Relaxed structures from a DFT study of the bcc Mo(110) / 7.8 F atoms per nm² / fcc Cu(111) junction

They can include metastable forms and reference structures, such as a clean host or a free molecule. Learned potentials proposed many of the starting structures, and made any amorphous part.

The stack (Cu61F6Mo55), relaxed in r2SCAN under constraints:
122
Lattice="6.7784 0 0 -0.1807 11.416 0 0 0 33" pbc="T T F"
Mo 2.149 0.519 6.5
Mo 6.446 1.557 6.5
Mo 3.964 2.595 6.5
Mo 1.483 3.632 6.5
Mo 5.78 4.67 6.5
Mo 3.299 5.708 6.5
Mo 0.818 6.746 6.5
Mo 5.115 7.784 6.5
Mo 2.633 8.821 6.5
Mo 0.152 9.859 6.5
Mo 4.449 10.897 6.5
Mo 0 0 8.729
Mo 4.297 1.038 8.729
Mo 1.816 2.076 8.729
Mo 6.113 3.113 8.729
Mo 3.632 4.151 8.729
Mo 1.15 5.189 8.729
Mo 5.447 6.227 8.729
Mo 2.966 7.265 8.729
Mo 0.485 8.303 8.729
Mo 4.782 9.34 8.729
Mo 2.301 10.378 8.729
Mo 2.151 0.525 10.949
Mo 0.153 9.863 10.945
Mo 4.449 10.9 10.949
Mo 6.459 1.566 10.957
Mo 3.965 2.594 10.965
Mo 1.495 3.636 10.969
Mo 5.774 4.672 10.975
Mo 3.304 5.713 10.967
Mo 0.801 6.742 10.964
Mo 5.112 7.789 10.952
Mo 2.624 8.821 10.953
Mo 6.776 0.003 13.176
Mo 4.305 1.038 13.172
Mo 1.815 2.076 13.232
Mo 6.134 3.1 13.183
Mo 3.61 4.153 13.248
Mo 1.163 5.191 13.185
Mo 5.41 6.209 13.248
Mo 2.966 7.263 13.169
Mo 0.464 8.296 13.195
Mo 4.774 9.333 13.171
Mo 2.296 10.373 13.187
Mo 5.819 4.645 15.305
Mo 0.872 6.801 15.333
Mo 2.618 8.812 15.325
Mo 0.125 9.878 15.335
Mo 4.432 10.909 15.307
Mo 2.109 0.529 15.378
Mo 6.342 1.556 15.44
Mo 4.005 2.563 15.371
Mo 5.035 7.824 15.416
Mo 1.384 3.68 15.46
Mo 3.152 5.828 15.522
F 2.505 2.295 16.81
F 4.427 4.153 16.792
F 6.484 5.922 16.891
F 0.108 3.03 17.028
F 2.067 4.889 17.114
F 4.102 6.765 17.122
Cu 0.677 8.602 17.438
Cu 5.005 9.553 17.434
Cu 2.539 10.388 17.396
Cu 0.108 11.303 17.442
Cu 4.658 0.706 17.511
Cu 2.739 2.737 19.449
Cu 0.279 3.564 19.423
Cu 2.196 5.183 19.398
Cu 6.55 6.037 19.386
Cu 4.102 6.837 19.383
Cu 1.676 7.644 19.45
Cu 6.001 8.464 19.443
Cu 3.548 9.278 19.425
Cu 1.118 10.093 19.413
Cu 3.206 0.316 19.454
Cu 0.805 1.131 19.48
Cu 5.158 1.957 19.502
Cu 4.639 4.384 19.454
Cu 5.463 10.931 19.463
Cu 0.765 4.976 21.448
Cu 1.802 0.062 21.502
Cu 6.152 0.885 21.52
Cu 3.713 1.7 21.506
Cu 1.284 2.528 21.482
Cu 5.638 3.347 21.497
Cu 3.195 4.155 21.472
Cu 5.111 5.797 21.452
Cu 2.683 6.593 21.46
Cu 0.237 7.415 21.485
Cu 4.571 8.23 21.471
Cu 2.139 9.048 21.494
Cu 6.487 9.861 21.501
Cu 4.052 10.669 21.507
Cu 4.73 0.656 23.538
Cu 2.297 1.471 23.538
Cu 6.641 2.287 23.538
Cu 4.208 3.102 23.538
Cu 1.774 3.918 23.538
Cu 6.118 4.733 23.538
Cu 3.685 5.549 23.538
Cu 1.251 6.364 23.538
Cu 5.596 7.179 23.538
Cu 3.162 7.995 23.538
Cu 0.728 8.81 23.538
Cu 5.073 9.626 23.538
Cu 2.639 10.441 23.538
Cu 0.205 11.257 23.538
Cu 3.3 0.421 25.604
Cu 0.866 1.237 25.604
Cu 5.21 2.052 25.604
Cu 2.777 2.868 25.604
Cu 0.343 3.683 25.604
Cu 4.688 4.499 25.604
Cu 2.254 5.314 25.604
Cu 6.598 6.129 25.604
Cu 4.165 6.945 25.604
Cu 1.731 7.76 25.604
Cu 6.076 8.576 25.604
Cu 3.642 9.391 25.604
Cu 1.208 10.207 25.604
Cu 5.553 11.022 25.604

The stack (Cu61F6Mo55), relaxed in r2SCAN under constraints:
122
Lattice="6.7784 0 0 -0.1807 11.416 0 0 0 33" pbc="T T F"
Mo 2.149 0.519 6.5
Mo 6.446 1.557 6.5
Mo 3.964 2.595 6.5
Mo 1.483 3.632 6.5
Mo 5.78 4.67 6.5
Mo 3.299 5.708 6.5
Mo 0.818 6.746 6.5
Mo 5.115 7.784 6.5
Mo 2.633 8.821 6.5
Mo 0.152 9.859 6.5
Mo 4.449 10.897 6.5
Mo 0 0 8.729
Mo 4.297 1.038 8.729
Mo 1.816 2.076 8.729
Mo 6.113 3.113 8.729
Mo 3.632 4.151 8.729
Mo 1.15 5.189 8.729
Mo 5.447 6.227 8.729
Mo 2.966 7.265 8.729
Mo 0.485 8.303 8.729
Mo 4.782 9.34 8.729
Mo 2.301 10.378 8.729
Mo 2.147 0.511 10.95
Mo 3.964 2.59 10.946
Mo 6.447 1.554 10.95
Mo 1.493 3.633 10.954
Mo 5.783 4.665 10.953
Mo 3.316 5.712 10.965
Mo 0.813 6.741 10.967
Mo 5.121 7.781 10.975
Mo 2.623 8.818 10.97
Mo 0.152 9.858 10.966
Mo 4.438 10.889 10.958
Mo 6.773 -0.001 13.173
Mo 4.301 1.035 13.178
Mo 1.822 2.081 13.187
Mo 6.123 3.12 13.172
Mo 3.655 4.159 13.196
Mo 1.151 5.191 13.172
Mo 5.486 6.247 13.249
Mo 2.954 7.264 13.187
Mo 0.508 8.301 13.25
Mo 4.763 9.353 13.183
Mo 2.303 10.377 13.234
Mo 6.466 1.544 15.307
Mo 3.993 2.575 15.336
Mo 1.5 3.643 15.326
Mo 3.246 5.653 15.332
Mo 5.079 7.81 15.308
Mo 2.191 0.507 15.379
Mo 5.862 4.632 15.418
Mo 0.114 9.889 15.373
Mo 4.555 10.895 15.44
Mo 0.965 6.626 15.526
Mo 2.734 8.773 15.463
F 6.474 8.296 16.793
F 1.613 10.159 16.812
F 4.419 6.523 16.887
F 4.013 9.421 17.03
F 0.022 5.685 17.126
F 2.056 7.561 17.116
Cu 4.011 1.148 17.44
Cu 1.582 2.067 17.393
Cu 5.893 2.9 17.432
Cu 3.442 3.855 17.436
Cu 6.423 0.328 17.508
Cu 3.007 2.366 19.412
Cu 0.573 3.18 19.424
Cu 4.901 3.99 19.445
Cu 0.023 5.623 19.393
Cu 4.357 6.429 19.397
Cu 1.938 7.273 19.399
Cu 3.846 8.9 19.426
Cu 1.095 0.73 19.456
Cu 5.441 1.525 19.461
Cu 2.448 4.813 19.455
Cu 6.271 8.078 19.454
Cu 1.384 9.723 19.455
Cu 5.745 10.501 19.507
Cu 3.314 11.326 19.488
Cu 6.427 0.498 21.523
Cu 3.99 1.32 21.505
Cu 1.565 2.132 21.499
Cu 5.905 2.941 21.497
Cu 3.464 3.756 21.506
Cu 1.02 4.573 21.484
Cu 5.379 5.391 21.468
Cu 2.94 6.206 21.467
Cu 0.517 7.007 21.457
Cu 4.847 7.829 21.464
Cu 2.419 8.65 21.462
Cu -0.015 9.455 21.506
Cu 4.319 10.275 21.514
Cu 1.891 11.096 21.511
Cu 5 0.256 23.542
Cu 2.566 1.071 23.542
Cu 0.132 1.887 23.542
Cu 4.477 2.702 23.542
Cu 2.043 3.517 23.542
Cu 6.388 4.333 23.542
Cu 3.954 5.148 23.542
Cu 1.52 5.964 23.542
Cu 5.865 6.779 23.542
Cu 3.431 7.595 23.542
Cu 0.997 8.41 23.542
Cu 5.342 9.225 23.542
Cu 2.908 10.041 23.542
Cu 0.474 10.856 23.542
Cu 3.569 0.021 25.608
Cu 1.135 0.837 25.608
Cu 5.48 1.652 25.608
Cu 3.046 2.467 25.608
Cu 0.612 3.283 25.608
Cu 4.957 4.098 25.608
Cu 2.523 4.914 25.608
Cu 0.089 5.729 25.608
Cu 4.434 6.545 25.608
Cu 2 7.36 25.608
Cu 6.345 8.175 25.608
Cu 3.911 8.991 25.608
Cu 1.477 9.806 25.608
Cu 5.822 10.622 25.608

The stack (Cu62F6Mo55), relaxed in r2SCAN under constraints:
123
Lattice="6.7784 0 0 -0.1807 11.416 0 0 0 33" pbc="T T F"
Mo 2.149 0.519 6.5
Mo 6.446 1.557 6.5
Mo 3.964 2.595 6.5
Mo 1.483 3.632 6.5
Mo 5.78 4.67 6.5
Mo 3.299 5.708 6.5
Mo 0.818 6.746 6.5
Mo 5.115 7.784 6.5
Mo 2.633 8.821 6.5
Mo 0.152 9.859 6.5
Mo 4.449 10.897 6.5
Mo 0 0 8.729
Mo 4.297 1.038 8.729
Mo 1.816 2.076 8.729
Mo 6.113 3.113 8.729
Mo 3.632 4.151 8.729
Mo 1.15 5.189 8.729
Mo 5.447 6.227 8.729
Mo 2.966 7.265 8.729
Mo 0.485 8.303 8.729
Mo 4.782 9.34 8.729
Mo 2.301 10.378 8.729
Mo 2.148 0.519 10.935
Mo 6.44 1.563 10.942
Mo 2.643 8.81 10.946
Mo 0.16 9.851 10.94
Mo 4.443 10.887 10.936
Mo 3.958 2.597 10.955
Mo 1.479 3.636 10.973
Mo 5.784 4.675 10.99
Mo 3.304 5.708 10.997
Mo 0.825 6.74 10.986
Mo 5.12 7.775 10.964
Mo 4.279 1.043 13.149
Mo 6.589 11.408 13.128
Mo 1.811 2.075 13.18
Mo 6.101 3.115 13.193
Mo 3.611 4.156 13.226
Mo 2.987 7.263 13.228
Mo 0.5 8.307 13.166
Mo 4.779 9.339 13.168
Mo 2.29 10.38 13.178
Mo 1.142 5.195 13.289
Mo 5.457 6.221 13.282
Mo 2.125 0.491 15.314
Mo 6.4 1.457 15.282
Mo 0.145 9.868 15.332
Mo 4.417 10.899 15.306
Mo 3.981 2.58 15.379
Mo 1.477 3.495 15.425
Mo 0.851 6.862 15.431
Mo 5.191 7.884 15.39
Mo 2.57 8.811 15.395
Mo 5.708 4.501 15.457
Mo 3.285 5.646 15.455
F 3.723 7.507 16.802
F 6.187 6.693 16.907
F 1.924 5.956 17.018
F 2.697 3.05 17.087
F 0.271 4.288 17.064
F 4.419 4.953 17.106
Cu 0.379 0.079 17.452
Cu 4.588 0.86 17.468
Cu 5.102 9.762 17.517
Cu 2.601 10.551 17.453
Cu 6.378 2.436 17.649
Cu 0.734 8.91 17.598
Cu 3.166 0.61 19.502
Cu 0.768 1.432 19.547
Cu 2.66 3.066 19.488
Cu 4.599 4.708 19.496
Cu 2.16 5.529 19.541
Cu 6.526 6.361 19.544
Cu 3.568 9.581 19.524
Cu 1.123 10.393 19.527
Cu 5.449 11.229 19.518
Cu 5.055 2.247 19.607
Cu 0.231 3.89 19.613
Cu 4.088 7.16 19.555
Cu 1.68 7.957 19.605
Cu 6.001 8.768 19.576
Cu 1.768 0.378 21.59
Cu 6.117 1.196 21.616
Cu 3.658 2.006 21.592
Cu 1.256 2.826 21.596
Cu 5.581 3.65 21.61
Cu 3.166 4.453 21.555
Cu 0.737 5.287 21.593
Cu 5.082 6.089 21.573
Cu 2.657 6.902 21.606
Cu 0.213 7.732 21.616
Cu 4.553 8.55 21.601
Cu 2.128 9.369 21.612
Cu 6.461 10.185 21.601
Cu 4.028 10.996 21.592
Cu 0.354 0.149 23.648
Cu 4.699 0.965 23.648
Cu 2.265 1.78 23.648
Cu 6.61 2.596 23.648
Cu 4.176 3.411 23.648
Cu 1.742 4.226 23.648
Cu 6.087 5.042 23.648
Cu 3.653 5.857 23.648
Cu 1.219 6.673 23.648
Cu 5.564 7.488 23.648
Cu 3.13 8.304 23.648
Cu 0.696 9.119 23.648
Cu 5.041 9.934 23.648
Cu 2.607 10.75 23.648
Cu 3.268 0.73 25.714
Cu 0.834 1.545 25.714
Cu 5.179 2.361 25.714
Cu 2.745 3.176 25.714
Cu 0.311 3.992 25.714
Cu 4.656 4.807 25.714
Cu 2.222 5.623 25.714
Cu 6.567 6.438 25.714
Cu 4.133 7.253 25.714
Cu 1.699 8.069 25.714
Cu 6.044 8.884 25.714
Cu 3.61 9.7 25.714
Cu 1.176 10.515 25.714
Cu 5.521 11.331 25.714

The stack (Cu62F6Mo55), relaxed in r2SCAN under constraints:
123
Lattice="6.7784 0 0 -0.1807 11.416 0 0 0 33" pbc="T T F"
Mo 2.149 0.519 6.5
Mo 6.446 1.557 6.5
Mo 3.964 2.595 6.5
Mo 1.483 3.632 6.5
Mo 5.78 4.67 6.5
Mo 3.299 5.708 6.5
Mo 0.818 6.746 6.5
Mo 5.115 7.784 6.5
Mo 2.633 8.821 6.5
Mo 0.152 9.859 6.5
Mo 4.449 10.897 6.5
Mo 0 0 8.729
Mo 4.297 1.038 8.729
Mo 1.816 2.076 8.729
Mo 6.113 3.113 8.729
Mo 3.632 4.151 8.729
Mo 1.15 5.189 8.729
Mo 5.447 6.227 8.729
Mo 2.966 7.265 8.729
Mo 0.485 8.303 8.729
Mo 4.782 9.34 8.729
Mo 2.301 10.378 8.729
Mo 1.489 3.626 10.942
Mo 5.781 4.67 10.935
Mo 3.306 5.718 10.935
Mo 0.81 6.754 10.939
Mo 5.105 7.796 10.946
Mo 2.145 0.514 10.99
Mo 6.449 1.552 10.973
Mo 3.971 2.592 10.955
Mo 2.628 8.83 10.965
Mo 0.145 9.865 10.986
Mo 4.444 10.897 10.997
Mo 3.651 4.145 13.148
Mo 1.16 5.197 13.127
Mo 4.318 1.032 13.227
Mo 1.828 2.073 13.193
Mo 6.118 3.114 13.18
Mo 5.459 6.225 13.178
Mo 2.97 7.266 13.167
Mo 0.47 8.298 13.166
Mo 4.761 9.343 13.228
Mo 2.291 10.384 13.283
Mo -0.172 11.41 13.29
Mo 1.529 3.732 15.279
Mo 5.805 4.697 15.313
Mo 3.332 5.706 15.304
Mo 0.825 6.737 15.332
Mo 6.452 1.695 15.426
Mo 3.949 2.608 15.379
Mo 5.178 7.795 15.395
Mo 2.558 8.722 15.39
Mo 0.119 9.743 15.432
Mo 2.221 0.687 15.457
Mo 4.464 10.959 15.457
F 4.025 9.094 16.804
F 1.56 9.907 16.911
F 5.824 10.647 17.02
F 3.51 0.233 17.107
F 0.879 0.899 17.066
F 5.232 2.139 17.089
Cu 0.775 5.106 17.449
Cu 3.347 4.33 17.464
Cu 5.151 6.054 17.451
Cu 2.647 6.843 17.515
Cu 1.565 2.749 17.64
Cu 0.236 7.694 17.598
Cu 3.341 0.471 19.503
Cu 5.269 2.11 19.493
Cu 0.393 3.743 19.544
Cu 4.768 4.57 19.503
Cu 2.31 5.366 19.516
Cu 6.633 6.2 19.528
Cu 4.183 7.01 19.529
Cu 5.595 11.069 19.543
Cu 0.925 1.296 19.611
Cu 2.877 2.936 19.607
Cu 1.745 7.82 19.584
Cu 6.07 8.635 19.613
Cu 3.659 9.431 19.564
Cu 1.231 10.238 19.553
Cu 1.929 0.236 21.591
Cu 6.25 1.064 21.585
Cu 3.838 1.866 21.589
Cu 1.391 2.698 21.626
Cu 5.731 3.507 21.58
Cu 3.312 4.332 21.611
Cu 0.867 5.142 21.592
Cu 5.213 5.952 21.601
Cu 2.773 6.758 21.611
Cu 0.332 7.577 21.634
Cu 4.668 8.387 21.62
Cu 2.246 9.206 21.609
Cu 6.595 10.035 21.603
Cu 4.164 10.839 21.573
Cu 0.489 0.005 23.653
Cu 4.833 0.821 23.653
Cu 2.4 1.636 23.653
Cu -0.034 2.451 23.653
Cu 4.31 3.267 23.653
Cu 1.877 4.082 23.653
Cu 6.221 4.898 23.653
Cu 3.787 5.713 23.653
Cu 1.354 6.529 23.653
Cu 5.698 7.344 23.653
Cu 3.265 8.159 23.653
Cu 0.831 8.975 23.653
Cu 5.175 9.79 23.653
Cu 2.742 10.606 23.653
Cu 3.402 0.586 25.719
Cu 0.969 1.401 25.719
Cu 5.313 2.217 25.719
Cu 2.88 3.032 25.719
Cu 0.446 3.848 25.719
Cu 4.79 4.663 25.719
Cu 2.357 5.478 25.719
Cu -0.077 6.294 25.719
Cu 4.268 7.109 25.719
Cu 1.834 7.925 25.719
Cu 6.178 8.74 25.719
Cu 3.745 9.556 25.719
Cu 1.311 10.371 25.719
Cu 5.656 11.186 25.719

The stack (Cu65F6Mo55), relaxed in r2SCAN under constraints:
126
Lattice="6.7784 0 0 -0.1807 11.416 0 0 0 33" pbc="T T F"
Mo 2.149 0.519 6.5
Mo 6.446 1.557 6.5
Mo 3.964 2.595 6.5
Mo 1.483 3.632 6.5
Mo 5.78 4.67 6.5
Mo 3.299 5.708 6.5
Mo 0.818 6.746 6.5
Mo 5.115 7.784 6.5
Mo 2.633 8.821 6.5
Mo 0.152 9.859 6.5
Mo 4.449 10.897 6.5
Mo 0 0 8.729
Mo 4.297 1.038 8.729
Mo 1.816 2.076 8.729
Mo 6.113 3.113 8.729
Mo 3.632 4.151 8.729
Mo 1.15 5.189 8.729
Mo 5.447 6.227 8.729
Mo 2.966 7.265 8.729
Mo 0.485 8.303 8.729
Mo 4.782 9.34 8.729
Mo 2.301 10.378 8.729
Mo 2.153 0.523 10.938
Mo 6.447 1.563 10.944
Mo 3.956 2.596 10.942
Mo 4.455 10.891 10.949
Mo 1.473 3.638 10.952
Mo 5.771 4.676 10.959
Mo 3.298 5.714 10.985
Mo 0.817 6.747 10.987
Mo 5.115 7.783 10.981
Mo 2.642 8.824 10.965
Mo 0.163 9.861 10.954
Mo 0.017 0 13.16
Mo 4.299 1.038 13.169
Mo 1.818 2.078 13.191
Mo 6.098 3.104 13.177
Mo 3.607 4.137 13.165
Mo 1.104 5.198 13.206
Mo 2.979 7.249 13.242
Mo 0.491 8.299 13.19
Mo 4.792 9.342 13.205
Mo 2.307 10.381 13.184
Mo 5.461 6.24 13.265
Mo 3.248 5.609 15.307
Mo 4.477 11.008 15.34
Mo 2.171 0.531 15.372
Mo 6.426 1.537 15.379
Mo 3.959 2.586 15.403
Mo 1.502 3.551 15.387
Mo 5.676 4.469 15.384
Mo 2.545 8.888 15.371
Mo 0.146 9.937 15.363
Mo 0.87 6.937 15.482
Mo 5.217 7.948 15.461
F 4.778 5.965 16.617
F 0.347 5.08 16.718
F 3.818 8.378 16.929
F 2.271 6.394 17.041
F 6.533 7.461 17.187
Cu 0.486 0.213 17.571
Cu 4.747 1.063 17.592
Cu 2.315 1.971 17.598
Cu 2.724 10.808 17.63
Cu 6.697 2.691 17.733
Cu 5.247 10.072 17.721
Cu 4.347 3.503 17.834
Cu 0.912 9.186 17.81
Cu 2.074 4.389 17.944
F 4.316 7.036 18.727
Cu 1.95 0.428 19.732
Cu 6.297 1.217 19.751
Cu 3.858 2.034 19.794
Cu 1.427 2.864 19.802
Cu 2.303 9.413 19.839
Cu -0.122 10.211 19.811
Cu 4.192 11.031 19.755
Cu 5.797 3.634 19.865
Cu 0.928 5.268 19.947
Cu 2.703 6.917 19.877
Cu 0.412 7.773 19.906
Cu 4.764 8.649 19.872
Cu 3.382 4.457 19.957
Cu 5.386 6.008 19.961
Cu 3.385 0.634 21.868
Cu 0.955 1.442 21.856
Cu 5.299 2.241 21.898
Cu 2.867 3.057 21.927
Cu 0.445 3.869 21.938
Cu 4.272 7.17 21.923
Cu 1.847 7.995 21.922
Cu 6.17 8.811 21.924
Cu 3.738 9.627 21.899
Cu 1.3 10.443 21.904
Cu 5.644 11.245 21.877
Cu 4.807 4.694 21.951
Cu 2.374 5.532 21.95
Cu -0.064 6.355 21.951
Cu 0.485 0.056 23.97
Cu 4.829 0.871 23.97
Cu 2.395 1.687 23.97
Cu -0.038 2.502 23.97
Cu 4.306 3.317 23.97
Cu 1.873 4.133 23.97
Cu 6.217 4.948 23.97
Cu 3.783 5.764 23.97
Cu 1.35 6.579 23.97
Cu 5.694 7.395 23.97
Cu 3.261 8.21 23.97
Cu 0.827 9.025 23.97
Cu 5.171 9.841 23.97
Cu 2.738 10.656 23.97
Cu 1.915 0.29 26.035
Cu 6.26 1.106 26.035
Cu 3.826 1.921 26.035
Cu 1.392 2.737 26.035
Cu 5.737 3.552 26.035
Cu 3.303 4.368 26.035
Cu 0.87 5.183 26.035
Cu 5.214 5.998 26.035
Cu 2.78 6.814 26.035
Cu 0.347 7.629 26.035
Cu 4.691 8.445 26.035
Cu 2.258 9.26 26.035
Cu 6.602 10.076 26.035
Cu 4.168 10.891 26.035

The stack (Cu70F6Mo55), relaxed in r2SCAN under constraints:
131
Lattice="6.7784 0 0 -0.1807 11.416 0 0 0 33" pbc="T T F"
Mo 2.149 0.519 6.5
Mo 6.446 1.557 6.5
Mo 3.964 2.595 6.5
Mo 1.483 3.632 6.5
Mo 5.78 4.67 6.5
Mo 3.299 5.708 6.5
Mo 0.818 6.746 6.5
Mo 5.115 7.784 6.5
Mo 2.633 8.821 6.5
Mo 0.152 9.859 6.5
Mo 4.449 10.897 6.5
Mo 0 0 8.729
Mo 4.297 1.038 8.729
Mo 1.816 2.076 8.729
Mo 6.113 3.113 8.729
Mo 3.632 4.151 8.729
Mo 1.15 5.189 8.729
Mo 5.447 6.227 8.729
Mo 2.966 7.265 8.729
Mo 0.485 8.303 8.729
Mo 4.782 9.34 8.729
Mo 2.301 10.378 8.729
Mo 0.157 9.852 10.94
Mo 4.444 10.902 10.939
Mo 2.153 0.53 10.953
Mo 6.44 1.57 10.954
Mo 3.965 2.61 10.959
Mo 1.478 3.641 10.968
Mo 5.777 4.67 10.973
Mo 3.3 5.7 10.971
Mo 0.813 6.73 10.962
Mo 5.119 7.767 10.956
Mo 2.626 8.804 10.955
Mo 6.758 0.008 13.128
Mo 4.802 9.331 13.114
Mo 2.3 10.377 13.145
Mo 4.308 1.04 13.205
Mo 1.811 2.106 13.183
Mo 6.118 3.13 13.237
Mo 2.966 7.234 13.195
Mo 0.48 8.3 13.222
Mo 3.627 4.149 13.264
Mo 1.15 5.197 13.27
Mo 5.44 6.213 13.25
Mo 2.053 0.554 15.215
Mo 2.764 8.785 15.242
Mo 0.119 9.902 15.204
Mo 4.484 10.81 15.194
Mo 6.551 1.734 15.424
Mo 5.015 7.639 15.418
Mo 3.964 2.742 15.477
Mo 1.462 3.63 15.529
Mo 5.79 4.658 15.533
Mo 3.319 5.692 15.534
Mo 0.849 6.584 15.502
F 3.53 0.913 16.621
F 1.357 8.41 16.702
F 5.835 0.206 16.761
F 5.842 9.056 16.858
F 3.538 9.901 16.928
F 1.184 10.846 16.874
Cu 3.136 4.078 17.801
Cu 0.687 4.965 17.778
Cu 5.004 5.816 17.78
Cu 5.545 3.294 17.902
Cu 1.152 2.525 18.126
Cu 2.578 6.464 18.202
Cu 3.578 1.773 18.595
Cu 0.076 7.193 18.615
Cu 6.008 0.928 18.683
Cu 4.414 8.026 18.699
Cu 1.64 0.083 18.774
Cu 1.989 8.9 18.786
Cu 6.328 9.759 18.821
Cu 3.897 10.629 18.822
Cu 6.113 4.792 20.051
Cu 1.78 3.951 20.167
Cu 3.685 5.566 20.259
Cu 4.204 3.188 20.407
Cu 6.589 2.39 20.451
Cu 1.247 6.316 20.5
Cu 2.176 1.545 20.584
Cu 5.527 7.129 20.65
Cu 4.591 0.708 20.651
Cu 3.063 7.941 20.683
Cu 0.6 8.75 20.715
Cu 4.921 9.59 20.73
Cu 2.472 10.435 20.723
Cu 0.039 11.278 20.695
Cu 0.314 3.733 22.476
Cu 4.67 4.537 22.475
Cu 2.235 5.311 22.526
Cu 0.768 1.294 22.637
Cu 5.145 2.113 22.602
Cu 2.73 2.919 22.558
Cu 6.564 6.116 22.606
Cu 3.187 0.465 22.669
Cu 4.094 6.925 22.65
Cu 1.644 7.737 22.677
Cu 5.969 8.567 22.7
Cu 3.519 9.393 22.705
Cu 1.079 10.222 22.701
Cu 5.428 11.053 22.691
Cu 1.784 0.2 24.687
Cu 6.129 1.015 24.687
Cu 3.695 1.83 24.687
Cu 1.262 2.646 24.687
Cu 5.606 3.461 24.687
Cu 3.172 4.277 24.687
Cu 0.739 5.092 24.687
Cu 5.083 5.908 24.687
Cu 2.649 6.723 24.687
Cu 0.216 7.538 24.687
Cu 4.56 8.354 24.687
Cu 2.127 9.169 24.687
Cu 6.471 9.985 24.687
Cu 4.037 10.8 24.687
Cu 4.698 0.78 26.752
Cu 2.264 1.596 26.752
Cu 6.609 2.411 26.752
Cu 4.175 3.227 26.752
Cu 1.742 4.042 26.752
Cu 6.086 4.858 26.752
Cu 3.652 5.673 26.752
Cu 1.219 6.488 26.752
Cu 5.563 7.304 26.752
Cu 3.13 8.119 26.752
Cu 0.696 8.935 26.752
Cu 5.04 9.75 26.752
Cu 2.607 10.566 26.752
Cu 0.173 11.381 26.752

One of the parted halves (F6Mo55), relaxed in r2SCAN with the first 22 atoms held:
61
Lattice="6.7784 0 0 -0.1807 11.416 0 0 0 33" pbc="T T F"
Mo 2.149 0.519 6.5
Mo 6.446 1.557 6.5
Mo 3.964 2.595 6.5
Mo 1.483 3.632 6.5
Mo 5.78 4.67 6.5
Mo 3.299 5.708 6.5
Mo 0.818 6.746 6.5
Mo 5.115 7.784 6.5
Mo 2.633 8.821 6.5
Mo 0.152 9.859 6.5
Mo 4.449 10.897 6.5
Mo 0 0 8.729
Mo 4.297 1.038 8.729
Mo 1.816 2.076 8.729
Mo 6.113 3.113 8.729
Mo 3.632 4.151 8.729
Mo 1.15 5.189 8.729
Mo 5.447 6.227 8.729
Mo 2.966 7.265 8.729
Mo 0.485 8.303 8.729
Mo 4.782 9.34 8.729
Mo 2.301 10.378 8.729
Mo 6.449 1.555 10.949
Mo 2.156 0.523 10.958
Mo 3.966 2.581 10.956
Mo 1.488 3.634 10.955
Mo 5.776 4.677 10.956
Mo 3.296 5.706 10.957
Mo 0.822 6.745 10.958
Mo 5.107 7.782 10.965
Mo 2.637 8.828 10.964
Mo 0.15 9.852 10.967
Mo 4.45 10.888 10.96
Mo 6.77 0.003 13.166
Mo 4.273 1.053 13.225
Mo 1.812 2.075 13.22
Mo 6.124 3.112 13.16
Mo 3.616 4.163 13.211
Mo 1.132 5.197 13.213
Mo 5.473 6.239 13.19
Mo 2.957 7.274 13.199
Mo 0.439 8.316 13.196
Mo 2.308 10.388 13.203
Mo 4.755 9.352 13.258
Mo 6.438 1.559 15.291
Mo 4.058 2.692 15.336
Mo 5.714 4.574 15.292
Mo 3.335 5.728 15.26
Mo 0.212 9.936 15.297
Mo 2.063 0.376 15.402
Mo 1.397 3.504 15.398
Mo 0.83 6.803 15.418
Mo 2.506 8.686 15.358
Mo 4.479 11.013 15.385
Mo 5.046 7.626 15.484
F 1.872 5.375 16.745
F 5.547 9.591 16.742
F 2.696 2.68 16.901
F 6.313 6.853 17.026
F 3.576 8.03 17.009
F 3.155 11.301 16.992

One of the parted halves (Cu7F6Mo55), relaxed in r2SCAN with the first 22 atoms held:
68
Lattice="6.7784 0 0 -0.1807 11.416 0 0 0 33" pbc="T T F"
Mo 2.149 0.519 6.5
Mo 6.446 1.557 6.5
Mo 3.964 2.595 6.5
Mo 1.483 3.632 6.5
Mo 5.78 4.67 6.5
Mo 3.299 5.708 6.5
Mo 0.818 6.746 6.5
Mo 5.115 7.784 6.5
Mo 2.633 8.821 6.5
Mo 0.152 9.859 6.5
Mo 4.449 10.897 6.5
Mo 0 0 8.729
Mo 4.297 1.038 8.729
Mo 1.816 2.076 8.729
Mo 6.113 3.113 8.729
Mo 3.632 4.151 8.729
Mo 1.15 5.189 8.729
Mo 5.447 6.227 8.729
Mo 2.966 7.265 8.729
Mo 0.485 8.303 8.729
Mo 4.782 9.34 8.729
Mo 2.301 10.378 8.729
Mo 6.437 1.548 10.95
Mo 3.964 2.589 10.94
Mo 1.489 3.634 10.943
Mo 5.792 4.673 10.945
Mo 2.145 0.509 10.955
Mo 3.314 5.715 10.959
Mo 0.826 6.752 10.966
Mo 5.125 7.786 10.975
Mo 2.627 8.82 10.983
Mo 0.153 9.856 10.976
Mo 4.434 10.885 10.964
Mo 6.107 3.119 13.138
Mo 6.776 0.008 13.174
Mo 4.285 1.032 13.182
Mo 1.814 2.064 13.158
Mo 3.643 4.171 13.15
Mo 1.176 5.192 13.17
Mo 5.467 6.242 13.206
Mo 2.982 7.27 13.223
Mo 4.769 9.344 13.206
Mo 0.487 8.307 13.27
Mo 2.295 10.372 13.266
Mo 6.455 1.534 15.317
Mo 3.946 2.527 15.332
Mo 1.506 3.62 15.28
Mo 5.809 4.652 15.277
Mo 3.299 5.7 15.378
Mo 0.892 6.692 15.446
Mo 0.054 9.879 15.372
Mo 4.519 10.907 15.392
Mo 2.094 0.598 15.457
Mo 5.104 7.709 15.463
Mo 2.721 8.746 15.468
F 1.547 10.287 16.77
F 1.781 7.734 17.045
F 6.198 8.667 16.965
F 3.894 9.75 16.97
F 4.212 6.835 17.192
Cu 2.029 2.349 17.437
Cu 6.337 3.2 17.355
Cu 3.899 3.958 17.374
Cu 1.437 4.855 17.428
Cu 4.432 1.37 17.504
Cu 5.898 5.627 17.582
Cu 0.155 0.78 17.673
F 5.485 0.469 18.877
